Relaxed structures: Fd-3m Si(100) on P-62m CaP(10-10)

6 cells of Si(100) on 2 of CaP(10-10), with [011] along [1-210]; the film is strained by −0.7% and −1.0% in the plane and +0.8% along its normal. The learned potential PET-MAD placed the film on the substrate, for up to three pairs of terminations. DFT then relaxed up to 6 Å on each side of the interface, with the rest of the substrate held and the rest of the film rigid, and the same atoms of each slab alone.

The interface (Ca48H12P48Si102), relaxed in r2SCAN+rVV10:
210
Lattice="0 7.626 0 -11.4084 0 0 0 0 64" pbc="T T F"
Ca -8.556 5.466 7.309
Ca -2.852 5.466 7.309
P -10.304 7.566 7.343
P -6.817 7.575 7.342
P -4.599 7.566 7.343
P -1.113 7.575 7.342
Ca -5.704 2.434 7.585
Ca 0.001 2.434 7.585
P -9.682 3.79 9.429
P -7.43 3.786 9.426
P -3.978 3.79 9.429
P -1.726 3.786 9.426
Ca -8.556 1.046 9.476
Ca -2.852 1.046 9.476
Ca -5.707 6.144 9.545
Ca -0.003 6.144 9.545
Ca -5.704 2.622 11.539
Ca 0 2.622 11.539
P -10.261 0 11.689
P -6.852 0 11.689
P -4.557 0 11.689
P -1.147 0 11.689
Ca -8.556 5.176 11.849
Ca -2.852 5.176 11.849
Ca -8.556 1.363 13.731
Ca -2.852 1.363 13.731
P -10.261 3.813 13.891
P -6.852 3.813 13.891
P -4.557 3.813 13.891
P -1.147 3.813 13.891
Ca -5.704 6.451 14.057
Ca 0 6.451 14.057
P -9.674 0 16.092
P -7.439 0 16.092
P -3.97 0 16.092
P -1.734 0 16.092
Ca -5.704 2.349 16.092
Ca 0 2.349 16.092
Ca -8.556 4.9 16.092
Ca -2.852 4.9 16.092
Ca -5.704 6.451 18.127
Ca 0 6.451 18.127
P -10.261 3.813 18.293
P -6.852 3.813 18.293
P -4.557 3.813 18.293
P -1.147 3.813 18.293
Ca -8.556 1.363 18.453
Ca -2.852 1.363 18.453
Ca -8.556 5.176 20.335
Ca -2.852 5.176 20.335
P -10.261 0 20.495
P -6.852 0 20.495
P -4.557 0 20.495
P -1.147 0 20.495
Ca -5.704 2.638 20.662
Ca 0 2.638 20.662
Ca -8.556 1.087 22.696
Ca -2.852 1.087 22.696
P -9.674 3.813 22.696
P -7.439 3.813 22.696
P -3.97 3.813 22.696
P -1.734 3.813 22.696
Ca -5.704 6.162 22.696
Ca 0 6.162 22.696
Ca -5.704 2.638 24.731
Ca 0 2.638 24.731
P -10.261 0 24.898
P -6.852 0 24.898
P -4.557 0 24.898
P -1.147 0 24.898
Ca -8.556 5.176 25.057
Ca -2.852 5.176 25.057
Ca -2.845 1.347 26.946
Ca -8.565 1.385 26.905
P -6.841 3.817 27.01
P -10.292 3.815 27.097
P -4.536 3.819 27.107
P -1.179 3.815 27.136
Ca -5.694 6.435 27.261
Ca -0.023 6.461 27.267
P -7.459 0.014 29.244
P -9.688 0.06 29.249
Ca -5.709 2.268 29.169
Ca -8.571 4.971 29.152
P -1.72 0.006 29.313
Ca -11.404 2.333 29.307
P -3.965 7.577 29.324
Ca -2.851 4.917 29.422
P -6.939 3.846 31.027
Ca -5.862 6.402 31.328
Ca -11.286 6.486 31.359
P -10.155 3.825 31.505
P -4.782 3.792 31.525
Ca -8.418 1.482 31.597
P -1.04 3.754 31.593
Ca -2.942 1.312 31.699
Si -5.392 0.674 33.543
Si -9.178 6.957 33.516
Si -5.272 3.097 33.633
Si -9.302 4.515 33.566
Si -1.635 7.012 33.613
Si -1.548 4.567 33.681
Si -7.3 3.787 34.726
Si -7.29 7.61 34.833
Si -3.526 0 34.891
Si -3.431 3.782 34.914
Si -11.081 7.481 34.865
Si -11.095 3.926 34.968
Si -11.073 1.869 36.138
Si -7.355 1.908 36.196
Si -7.217 5.679 36.184
Si -3.374 1.878 36.287
Si -3.563 5.712 36.255
Si -11.083 5.739 36.408
Si -9.215 1.892 37.6
Si -5.383 1.893 37.559
Si -1.499 1.878 37.629
Si -9.114 5.699 37.624
Si -1.638 5.708 37.637
Si -5.405 5.684 37.651
Si -9.179 3.792 38.987
Si -5.376 3.792 38.987
Si -1.573 3.792 38.987
Si -9.179 7.605 38.987
Si -5.376 7.605 38.987
Si -1.573 7.605 38.987
Si -11.08 3.792 40.356
Si -7.277 3.792 40.356
Si -3.474 3.792 40.356
Si -11.08 7.605 40.356
Si -7.277 7.605 40.356
Si -3.474 7.605 40.356
Si -11.08 1.886 41.724
Si -7.277 1.886 41.724
Si -3.474 1.886 41.724
Si -11.08 5.699 41.724
Si -7.277 5.699 41.724
Si -3.474 5.699 41.724
Si -9.179 1.886 43.092
Si -5.376 1.886 43.092
Si -1.573 1.886 43.092
Si -9.179 5.699 43.092
Si -5.376 5.699 43.092
Si -1.573 5.699 43.092
Si -9.179 3.792 44.461
Si -5.376 3.792 44.461
Si -1.573 3.792 44.461
Si -9.179 7.605 44.461
Si -5.376 7.605 44.461
Si -1.573 7.605 44.461
Si -11.08 3.792 45.829
Si -7.277 3.792 45.829
Si -3.474 3.792 45.829
Si -11.08 7.605 45.829
Si -7.277 7.605 45.829
Si -3.474 7.605 45.829
Si -11.08 1.886 47.197
Si -7.277 1.886 47.197
Si -3.474 1.886 47.197
Si -11.08 5.699 47.197
Si -7.277 5.699 47.197
Si -3.474 5.699 47.197
Si -9.179 1.886 48.566
Si -5.376 1.886 48.566
Si -1.573 1.886 48.566
Si -9.179 5.699 48.566
Si -5.376 5.699 48.566
Si -1.573 5.699 48.566
Si -9.179 3.792 49.934
Si -5.376 3.792 49.934
Si -1.573 3.792 49.934
Si -9.179 7.605 49.934
Si -5.376 7.605 49.934
Si -1.573 7.605 49.934
Si -11.08 3.797 51.301
Si -7.277 3.797 51.301
Si -3.474 3.797 51.301
Si -11.08 7.61 51.301
Si -7.277 7.61 51.301
Si -3.474 7.61 51.301
Si -11.048 1.891 52.665
Si -7.245 1.891 52.665
Si -3.443 1.891 52.665
Si -11.048 5.704 52.665
Si -7.245 5.704 52.665
Si -3.443 5.704 52.665
Si -9.143 1.895 54.032
Si -5.34 1.895 54.032
Si -1.537 1.895 54.032
Si -9.143 5.708 54.032
Si -5.34 5.708 54.032
Si -1.537 5.708 54.032
Si -9.473 3.802 55.33
Si -5.67 3.802 55.33
Si -1.867 3.802 55.33
Si -9.473 7.615 55.33
Si -5.67 7.615 55.33
Si -1.867 7.615 55.33
H -10.943 3.805 55.538
H -7.14 3.805 55.538
H -3.337 3.805 55.538
H -10.943 7.619 55.538
H -7.14 7.619 55.538
H -3.337 7.619 55.538
H -8.931 3.801 56.711
H -5.128 3.801 56.711
H -1.325 3.801 56.711
H -8.931 7.614 56.711
H -5.128 7.614 56.711
H -1.325 7.614 56.711

The strained slab of Fd-3m Si(100) alone (H12Si102), relaxed in r2SCAN+rVV10:
114
Lattice="0 7.626 0 -11.4084 0 0 0 0 38.4" pbc="T T F"
Si -5.386 4.41 7.471
Si -9.222 7.093 7.494
Si -1.549 7.093 7.494
Si -9.155 4.886 8.214
Si -1.615 4.886 8.214
Si -5.385 6.638 8.209
Si -7.18 3.897 8.941
Si -3.59 3.898 8.942
Si -11.089 7.493 8.934
Si -11.089 3.875 9.02
Si -7.396 7.535 8.955
Si -3.375 7.535 8.955
Si -11.089 1.851 10.261
Si -7.29 1.903 10.251
Si -3.481 1.904 10.251
Si -7.287 5.713 10.477
Si -3.483 5.713 10.477
Si -11.089 5.765 10.501
Si -9.188 1.896 11.685
Si -5.386 1.887 11.679
Si -1.583 1.896 11.685
Si -9.184 5.708 11.825
Si -5.385 5.693 11.817
Si -1.586 5.708 11.825
Si -9.188 3.798 13.126
Si -5.385 3.798 13.126
Si -1.582 3.798 13.126
Si -9.188 7.611 13.126
Si -5.385 7.611 13.126
Si -1.582 7.611 13.126
Si -11.089 3.798 14.495
Si -7.286 3.798 14.495
Si -3.484 3.798 14.495
Si -11.089 7.611 14.495
Si -7.286 7.611 14.495
Si -3.484 7.611 14.495
Si -11.089 1.891 15.863
Si -7.286 1.891 15.863
Si -3.484 1.891 15.863
Si -11.089 5.704 15.863
Si -7.286 5.704 15.863
Si -3.484 5.704 15.863
Si -9.188 1.891 17.231
Si -5.385 1.891 17.231
Si -1.582 1.891 17.231
Si -9.188 5.704 17.231
Si -5.385 5.704 17.231
Si -1.582 5.704 17.231
Si -9.188 3.798 18.6
Si -5.385 3.798 18.6
Si -1.582 3.798 18.6
Si -9.188 7.611 18.6
Si -5.385 7.611 18.6
Si -1.582 7.611 18.6
Si -11.089 3.798 19.968
Si -7.286 3.798 19.968
Si -3.484 3.798 19.968
Si -11.089 7.611 19.968
Si -7.286 7.611 19.968
Si -3.484 7.611 19.968
Si -11.089 1.891 21.337
Si -7.286 1.891 21.337
Si -3.484 1.891 21.337
Si -11.089 5.704 21.337
Si -7.286 5.704 21.337
Si -3.484 5.704 21.337
Si -9.188 1.891 22.705
Si -5.385 1.891 22.705
Si -1.582 1.891 22.705
Si -9.188 5.704 22.705
Si -5.385 5.704 22.705
Si -1.582 5.704 22.705
Si -9.188 3.798 24.073
Si -5.385 3.798 24.073
Si -1.582 3.798 24.073
Si -9.188 7.611 24.073
Si -5.385 7.611 24.073
Si -1.582 7.611 24.073
Si -11.089 3.802 25.44
Si -7.286 3.802 25.44
Si -3.483 3.802 25.44
Si -11.089 7.615 25.44
Si -7.286 7.615 25.44
Si -3.483 7.615 25.44
Si -11.057 1.897 26.804
Si -7.255 1.897 26.804
Si -3.452 1.897 26.804
Si -11.057 5.71 26.804
Si -7.255 5.71 26.804
Si -3.452 5.71 26.804
Si -9.152 1.901 28.171
Si -5.349 1.901 28.171
Si -1.546 1.901 28.171
Si -9.152 5.714 28.171
Si -5.349 5.714 28.171
Si -1.546 5.714 28.171
Si -9.482 3.807 29.469
Si -5.679 3.807 29.469
Si -1.876 3.807 29.469
Si -9.482 7.62 29.469
Si -5.679 7.62 29.469
Si -1.876 7.62 29.469
H -10.952 3.811 29.677
H -7.149 3.811 29.677
H -3.346 3.811 29.677
H -10.952 7.624 29.677
H -7.149 7.624 29.677
H -3.346 7.624 29.677
H -8.94 3.806 30.85
H -5.137 3.806 30.85
H -1.334 3.806 30.85
H -8.94 7.619 30.85
H -5.137 7.619 30.85
H -1.334 7.619 30.85
